Relaxed structures from a DFT study of interstitial H near the interface of Al2O3 on GaN(0001)

They can include metastable forms and reference structures, such as a clean host or a free molecule. Learned potentials proposed many of the starting structures, and made any amorphous part.

A periodic cell (Al104Ga150H9N150O158, charge -1), relaxed in HSE06:
571
Lattice="11.037 11.47 0 -11.92 11.47 0 -0.3313 -0.3754 23.6772" pbc="T T T"
N 2.479 4.071 0.001
N -3.621 5.503 0.045
N 0.79 10.098 0.042
N -4.045 16.986 0.041
N 0.344 21.553 0.036
N -0.536 4.792 0.129
N -3.165 13.929 0.11
N 8.311 13.93 0.122
N 2.088 15.476 0.082
N -0.959 16.261 0.133
N 0.384 1.706 0.233
N 4.745 6.244 0.192
N -4.522 8.565 0.157
N 6.963 8.557 0.159
N -7.568 9.353 0.191
N 3.904 9.363 0.194
N 6.102 11.644 0.243
N -0.101 13.162 0.201
N 4.308 17.735 0.174
N 1.679 7.089 0.264
N -1.438 7.838 0.297
N -2.33 10.898 0.288
N 9.166 10.898 0.286
N -5.411 11.676 0.266
N 1.245 18.534 0.263
N -1.871 19.309 0.293
Ga -8.934 10.625 0.722
Ga 2.545 10.626 0.746
Ga -6.843 13.032 0.699
Ga 4.721 12.954 0.677
Ga -9.64 13.708 0.738
Ga 1.719 13.666 0.707
Ga -4.554 15.22 0.652
Ga 6.921 15.21 0.677
Ga -0.975 3.004 0.78
Ga 1.221 5.26 0.784
Ga -1.905 6.006 0.806
Ga -4.924 6.76 0.774
Ga 3.487 7.56 0.828
Ga 0.338 8.368 0.84
Ga 5.668 9.828 0.831
Ga -5.815 9.856 0.832
Ga -0.519 11.344 0.802
Ga -1.442 14.483 0.776
Ga -7.634 15.85 0.757
Ga 3.873 15.94 0.754
Ga 0.788 16.717 0.808
Ga -2.339 17.484 0.806
Ga -5.374 18.214 0.777
Ga 3.044 19.046 0.825
Ga -0.099 19.834 0.838
Ga -0.934 22.832 0.803
Ga -2.799 9.092 0.887
Ga 8.688 9.091 0.884
Ga -3.643 12.211 0.855
Ga 7.867 12.204 0.856
H -8.061 14.152 1.391
N 2.063 2.194 2.745
N -0.988 2.978 2.734
N 1.23 5.267 2.738
N -4.947 6.787 2.735
N 6.536 6.797 2.739
N -8.936 10.631 2.701
N 2.541 10.629 2.712
N -0.52 11.378 2.745
N 10.946 11.372 2.749
N -6.696 12.882 2.73
N 4.743 12.917 2.668
N 1.672 13.677 2.678
N -1.417 14.448 2.728
N -4.526 15.203 2.667
N 6.95 15.203 2.678
N 3.865 15.964 2.717
N 0.788 16.737 2.75
N 4.317 4.529 2.753
N -1.866 6.019 2.757
N 3.437 7.575 2.766
N 0.353 8.336 2.775
N -2.754 9.094 2.811
N 8.724 9.094 2.809
N -5.824 9.849 2.772
N 5.648 9.86 2.769
N -3.619 12.162 2.785
N 7.846 12.165 2.784
N -2.306 17.49 2.757
N 2.997 19.037 2.762
N -0.086 19.806 2.774
Ga -8.484 12.424 3.346
Ga 2.99 12.41 3.344
Ga -6.29 14.684 3.332
Ga 5.198 14.69 3.334
Ga 0.334 1.696 3.383
Ga 2.555 3.971 3.362
Ga -0.53 4.751 3.385
Ga -3.636 5.501 3.361
Ga 4.767 6.287 3.37
Ga 1.675 7.042 3.392
Ga -1.42 7.806 3.391
Ga -4.521 8.568 3.407
Ga 6.959 8.572 3.406
Ga -7.609 9.37 3.369
Ga 3.868 9.363 3.374
Ga 0.798 10.115 3.405
Ga -2.295 10.887 3.4
Ga 9.18 10.884 3.4
Ga -5.395 11.645 3.39
Ga 6.067 11.659 3.369
Ga -0.089 13.172 3.361
Ga -3.199 13.959 3.368
Ga 8.282 13.96 3.372
Ga 2.107 15.451 3.364
Ga -0.978 16.224 3.388
Ga -4.083 16.969 3.357
Ga 4.322 17.748 3.36
Ga 1.233 18.521 3.395
Ga -1.86 19.278 3.391
Ga 0.36 21.593 3.4
N 0.334 1.69 5.345
N 2.539 3.988 5.332
N -0.535 4.75 5.344
N -3.629 5.516 5.315
N 4.762 6.301 5.329
N 1.665 7.044 5.345
N -1.415 7.808 5.344
N -7.611 9.358 5.326
N 3.867 9.361 5.328
N 0.786 10.107 5.35
N -5.389 11.643 5.343
N 6.076 11.654 5.32
N -8.495 12.405 5.318
N 2.982 12.409 5.306
N -0.093 13.164 5.321
N -3.179 13.941 5.33
N 8.295 13.942 5.332
N -6.273 14.697 5.305
N 5.2 14.696 5.296
N 2.099 15.455 5.323
N -0.976 16.22 5.344
N -4.07 16.988 5.314
N 4.319 17.76 5.316
N 1.224 18.513 5.346
N -1.856 19.279 5.343
N 0.344 21.577 5.349
N -4.509 8.585 5.353
N 6.968 8.59 5.351
N -2.288 10.881 5.351
N 9.183 10.88 5.351
Ga 4.316 4.503 5.924
Ga -6.73 12.917 5.945
Ga 4.745 12.919 5.948
Ga 3.873 15.971 5.927
Ga -0.089 -0.086 5.999
Ga 2.102 2.202 5.97
Ga -0.974 2.965 5.985
Ga 1.227 5.26 5.989
Ga -1.866 6.023 5.965
Ga -4.946 6.794 5.952
Ga 6.533 6.797 5.953
Ga -8.045 7.57 5.951
Ga 3.432 7.57 5.956
Ga 0.346 8.321 5.987
Ga -2.731 9.092 5.975
Ga 8.746 9.092 5.975
Ga -5.842 9.866 5.965
Ga 5.635 9.871 5.958
Ga -8.932 10.632 5.976
Ga 2.546 10.631 5.976
Ga -0.527 11.387 5.994
Ga -3.625 12.152 5.968
Ga 7.848 12.152 5.962
Ga 1.662 13.672 5.975
Ga -1.412 14.434 5.978
Ga -4.514 15.209 5.953
Ga 6.964 15.209 5.952
Ga 0.783 16.732 5.988
Ga -2.31 17.495 5.964
Ga -0.095 19.794 5.986
N 2.096 2.201 7.939
N -0.963 2.955 7.947
N -4.067 3.741 7.903
N 4.314 4.513 7.874
N -1.872 6.022 7.918
N -4.938 6.813 7.898
N 6.543 6.815 7.9
N -8.052 7.573 7.903
N 3.426 7.576 7.908
N 0.348 8.314 7.943
N -2.713 9.091 7.927
N -5.847 9.879 7.913
N 5.632 9.882 7.907
N -8.946 10.627 7.928
N 2.533 10.631 7.926
N -3.623 12.141 7.923
N 7.852 12.141 7.916
N -6.743 12.921 7.899
N 4.732 12.922 7.896
N 1.655 13.671 7.937
N -1.4 14.422 7.941
N -4.504 15.212 7.905
N 3.87 15.982 7.872
N -2.311 17.491 7.917
N -0.094 19.783 7.942
N -3.154 20.561 7.926
N 1.216 5.262 7.964
N -11.994 11.372 7.956
N -0.514 11.376 7.952
N 0.776 16.73 7.961
Ga -2.742 2.454 8.539
Ga 2.572 3.979 8.54
Ga -6.71 6.3 8.488
Ga 4.769 6.3 8.489
Ga -4.5 8.616 8.516
Ga 6.979 8.617 8.514
Ga -7.615 9.364 8.541
Ga 3.864 9.366 8.539
Ga -3.182 13.925 8.54
Ga -6.286 14.705 8.502
Ga 5.192 14.706 8.502
Ga 2.129 15.449 8.542
Ga 0.349 1.67 8.625
Ga -0.574 4.75 8.579
Ga -3.635 5.528 8.556
Ga 1.677 7.056 8.576
Ga -1.412 7.788 8.583
Ga -10.687 10.083 8.614
Ga 0.791 10.084 8.613
Ga -2.282 10.88 8.579
Ga 9.194 10.88 8.577
Ga -5.408 11.673 8.553
Ga 6.07 11.673 8.55
Ga -8.496 12.403 8.579
Ga 2.98 12.403 8.583
Ga -0.093 13.14 8.63
Ga -1.015 16.219 8.577
Ga -4.076 16.999 8.557
Ga 1.236 18.526 8.573
Ga -1.853 19.258 8.583
N -6.695 6.32 10.412
N 4.784 6.32 10.415
N -4.488 8.668 10.448
N 6.991 8.671 10.447
N -6.289 14.728 10.43
N 5.188 14.727 10.428
N -2.739 2.459 10.476
N 2.601 3.979 10.504
N -3.664 5.534 10.52
N -1.407 7.753 10.538
N -7.626 9.376 10.482
N 3.854 9.38 10.479
N -2.258 10.886 10.527
N 9.219 10.887 10.524
N -5.432 11.72 10.503
N 6.046 11.721 10.497
N -8.521 12.397 10.537
N 2.956 12.398 10.539
N -3.179 13.929 10.476
N 2.158 15.448 10.504
N -4.105 17.005 10.521
N -1.849 19.224 10.538
N 0.344 1.638 10.625
N -0.603 4.746 10.555
N 1.7 7.03 10.562
N -10.674 10.018 10.579
N 0.805 10.018 10.579
N -0.096 13.107 10.629
N -1.044 16.215 10.553
N 1.257 18.499 10.559
Ga -4.089 3.721 11.048
Ga 1.224 5.217 11.004
Ga -4.529 15.191 11.049
Ga 0.781 16.688 11.002
Ga -1.004 2.931 11.14
Ga 4.377 4.557 11.072
Ga -4.965 6.873 11.067
Ga 6.515 6.874 11.068
Ga -7.987 7.588 11.081
Ga 3.494 7.59 11.08
Ga -2.703 9.109 11.089
Ga 8.776 9.111 11.089
Ga -5.847 9.925 11.06
Ga 5.633 9.927 11.057
Ga -1.447 14.401 11.143
Ga 3.934 16.027 11.069
Ga 2.123 2.215 11.196
Ga -8.938 10.616 11.209
Ga 2.54 10.615 11.208
Ga -3.638 12.145 11.166
Ga 7.84 12.145 11.164
Ga -6.773 12.994 11.164
Ga 4.707 12.993 11.16
Ga 1.681 13.687 11.204
Ga -1.944 6.022 11.272
Ga 0.34 8.236 11.252
Ga -11.986 11.272 11.291
Ga -0.508 11.269 11.296
Ga -2.385 17.492 11.27
Ga -0.101 19.707 11.251
H -3.598 12.109 12.706
H 7.875 12.103 12.703
O 1.089 5.03 12.835
O -4.889 7.39 12.831
O 6.594 7.396 12.831
O 0.649 16.503 12.833
O -7.591 7.509 12.882
O 3.897 7.52 12.88
O -2.399 8.962 12.918
O -6.147 9.997 12.877
O 5.337 10.006 12.873
O -7.126 13.41 12.937
O 4.361 13.398 12.934
O -4.609 14.844 12.871
O 6.868 14.843 12.871
O -7.163 16.244 12.927
O 4.313 16.24 12.92
O -2.836 20.436 12.918
O 1.841 2.457 13.034
O 1.395 13.936 13.043
O -1.087 3.006 13.078
O -2.443 6.137 13.134
O -0.241 10.703 13.093
O -8.92 10.84 13.097
O 2.558 10.837 13.096
O -1.531 14.477 13.08
O -2.882 17.609 13.133
O -0.683 22.182 13.089
O 0.226 7.849 13.161
O -0.211 19.325 13.162
Al -3.332 7.675 13.662
Al -6.321 14.772 13.749
Al 5.153 14.77 13.743
Al -3.768 19.148 13.661
Al 0.512 3.585 13.784
Al -6.179 8.384 13.802
Al 5.308 8.395 13.802
Al 0.061 15.064 13.787
Al -2.76 2.909 13.88
Al 4.041 6.087 13.908
Al 0.837 6.376 13.941
Al -7.313 10.891 13.944
Al 4.169 10.901 13.934
Al -3.206 14.375 13.888
Al 3.589 17.545 13.911
Al 0.394 17.849 13.938
Al -0.906 9.201 14.068
Al -1.343 20.683 14.065
Al -10.35 11.145 14.308
Al 1.13 11.126 14.314
Al -9.077 13.865 14.519
Al 2.385 13.868 14.534
O 2.44 6.199 14.742
O -3.267 12.8 14.747
O 8.201 12.803 14.736
O -0.289 5.237 14.832
O -4.51 8.624 14.846
O 6.977 8.628 14.846
O -0.731 16.704 14.825
O 1.989 17.667 14.753
Al -2.139 5.741 14.916
Al -2.583 17.211 14.915
O -7.22 9.418 14.974
O 4.265 9.432 14.97
O -6.397 11.946 15.013
O 5.084 11.949 15.011
O -7.789 15.031 15.016
O 3.672 15.046 15.003
O -6.391 6.863 15.051
O 5.089 6.876 15.056
O -1.844 7.63 15.1
O -2.276 19.099 15.1
O 0.411 0.791 15.166
O -2.518 4.028 15.172
O 0.705 9.61 15.234
O -2.036 10.249 15.209
O 9.447 10.26 15.21
O -8.882 12.219 15.225
O -0.023 12.245 15.175
O 2.596 12.218 15.225
O -5.254 14.445 15.218
O 6.205 14.451 15.222
O -2.949 15.495 15.178
O 0.263 21.101 15.23
O 1.362 3.143 15.339
Al -1.776 11.974 15.364
Al 9.699 11.989 15.356
O 0.901 14.612 15.356
Al -4.901 12.641 15.585
Al 6.577 12.647 15.583
O -3.953 5.949 15.666
O -4.394 17.416 15.66
Al -3.515 9.642 15.93
Al 7.974 9.642 15.933
Al -4.979 7.328 16.119
Al 6.509 7.332 16.12
Al -4.023 4.228 16.284
Al -4.46 15.694 16.291
Al 2.439 6.502 16.488
O -4.223 11.095 16.543
O 7.253 11.091 16.541
Al -7.429 12.317 16.511
Al 4.055 12.314 16.501
Al 1.98 17.96 16.503
Al 0.623 1.991 16.627
Al -0.145 5.103 16.637
Al 0.182 13.439 16.636
Al -0.601 16.532 16.628
Al -7.411 9.155 16.662
Al 4.082 9.17 16.658
Al -7.582 15.416 16.744
Al 3.9 15.424 16.73
O -1.167 1.498 16.803
O 0.749 6.565 16.841
O -8.898 8.216 16.826
O 2.61 8.221 16.831
O -1.593 12.921 16.829
Al 0.968 9.044 16.883
O 0.306 17.963 16.887
Al 0.53 20.568 16.884
O -1.744 5.835 16.954
Al -1.874 7.616 17.022
O -2.188 17.295 16.95
Al -2.3 19.078 17.02
O -3.518 8.283 17.076
O 7.975 8.278 17.073
O -5.769 12.906 17.2
O 5.71 12.904 17.199
O -6.155 8.047 17.346
O 5.34 8.072 17.347
O -8.105 13.831 17.331
O 3.375 13.834 17.298
O 3.215 5.213 17.398
O -0.726 8.904 17.436
O -5.998 15.984 17.371
O 5.476 15.984 17.372
O 2.787 16.683 17.409
O -1.156 20.371 17.431
O 0.04 3.592 17.495
O -7.5 10.749 17.453
O 3.98 10.759 17.463
O -0.446 15.025 17.508
O -2.976 3.831 17.765
O -3.408 15.291 17.768
Al -1.945 2.456 18.021
Al -2.357 13.928 18.024
Al -4.771 11.832 18.068
Al 6.7 11.821 18.064
O -10.461 12.849 18.098
O 1.059 12.856 18.117
O -9.933 9.85 18.462
O 1.541 9.835 18.465
Al -2.418 5.363 18.695
O -3.416 12.646 18.741
O 8.048 12.643 18.741
Al -2.85 16.83 18.692
O -1.793 7.223 18.997
Al 2.867 13.793 18.99
O -2.22 18.687 18.989
Al -6.411 7.678 19.064
Al 5.069 7.691 19.061
Al -1.21 9.309 19.118
Al -8.551 13.814 19.052
Al -1.652 20.779 19.114
O -5.571 10.79 19.237
Al 1.088 11.438 19.197
Al -10.4 11.452 19.184
Al -6.014 16.133 19.207
Al 5.449 16.109 19.201
O 5.903 10.797 19.253
O -0.634 11.022 19.311
O -1.088 22.493 19.296
Al 0.315 3.472 19.363
O 2.153 3.679 19.362
O -0.77 4.972 19.419
Al 2.931 5.336 19.369
O -6.832 6.01 19.415
O 4.65 6.024 19.377
O 1.659 6.649 19.439
O -7.744 8.804 19.398
O 3.738 8.816 19.423
O -2.798 10.12 19.368
O 8.674 10.117 19.361
Al -7.391 10.644 19.351
Al 4.086 10.651 19.364
Al -0.132 14.943 19.385
O 1.695 15.147 19.353
O -1.204 16.436 19.438
Al 2.485 16.793 19.376
O -0.932 2.211 19.478
O -1.36 13.672 19.501
O 1.23 18.115 19.457
O -8.528 12.067 19.579
O 2.947 12.069 19.599
Al 1.493 19.922 19.649
O -3.945 5.205 19.706
Al 1.932 8.448 19.654
Al -2.06 11.972 19.683
Al 9.416 11.979 19.678
O 4.371 14.742 19.681
O -7.071 14.759 19.685
O -4.366 16.691 19.698
Al -0.211 6.668 19.818
Al -0.64 18.14 19.813
O -4.992 8.105 19.943
Al -4.37 9.693 19.874
Al 7.108 9.697 19.885
O 6.483 8.111 19.951
O 0.101 8.5 20.086
O -0.334 19.971 20.074
O -10.347 11.176 21.098
O 1.137 11.184 21.134
O 0.519 3.638 21.272
O 3.06 5.158 21.274
O -7.5 10.604 21.287
O 3.969 10.617 21.326
O -5.147 13.579 21.29
O 0.096 15.104 21.312
O 2.608 16.604 21.303
O -2.591 12.101 21.414
O 8.873 12.105 21.408
O 6.295 13.57 21.358
O -9.443 8.65 21.468
O 2.031 8.651 21.471
O -8.521 13.758 21.494
O 2.96 13.752 21.547
O 5.363 16.247 21.536
O -6.098 16.283 21.508
O -2.52 3.861 21.586
O -0.716 6.314 21.552
O -4.238 9.76 21.64
O 7.242 9.764 21.649
Al -6.635 14.424 21.57
Al 4.801 14.417 21.568
O -2.946 15.343 21.59
O -1.142 17.792 21.554
Al -3.878 5.134 21.658
O -3.467 6.925 21.731
O -6.655 7.642 21.742
Al -8.763 11.912 21.653
Al 2.717 11.922 21.68
Al -4.306 16.618 21.653
O -3.896 18.408 21.724
O -1.893 20.738 21.737
Al 2.228 3.661 21.82
O 4.823 7.639 21.754
O -1.455 9.264 21.752
Al 0.47 9.594 21.772
Al 0.035 21.07 21.766
Al -0.873 4.515 21.927
Al -4.855 8.076 21.898
Al 6.626 8.072 21.901
Al -3.559 13.614 21.901
Al 7.907 13.61 21.915
Al 1.795 15.115 21.869
Al -1.307 15.998 21.931
Al 4.478 5.889 22.016
Al -7.82 9.008 22.015
Al 3.657 8.998 22.016
Al 4.036 17.368 21.991
Al -1.858 7.527 22.15
Al -2.718 10.481 22.148
Al 8.77 10.484 22.146
Al -2.289 19.005 22.146
H 0.056 1.318 22.891
H 1.353 6.737 22.923
H 5.808 11.236 22.902
H -5.72 11.283 22.923
H -0.458 12.766 22.86
H 0.91 18.189 22.923
N -8.841 11.915 23.568
N -6.594 14.366 23.565
N 2.652 11.983 23.655
N 4.82 14.336 23.657
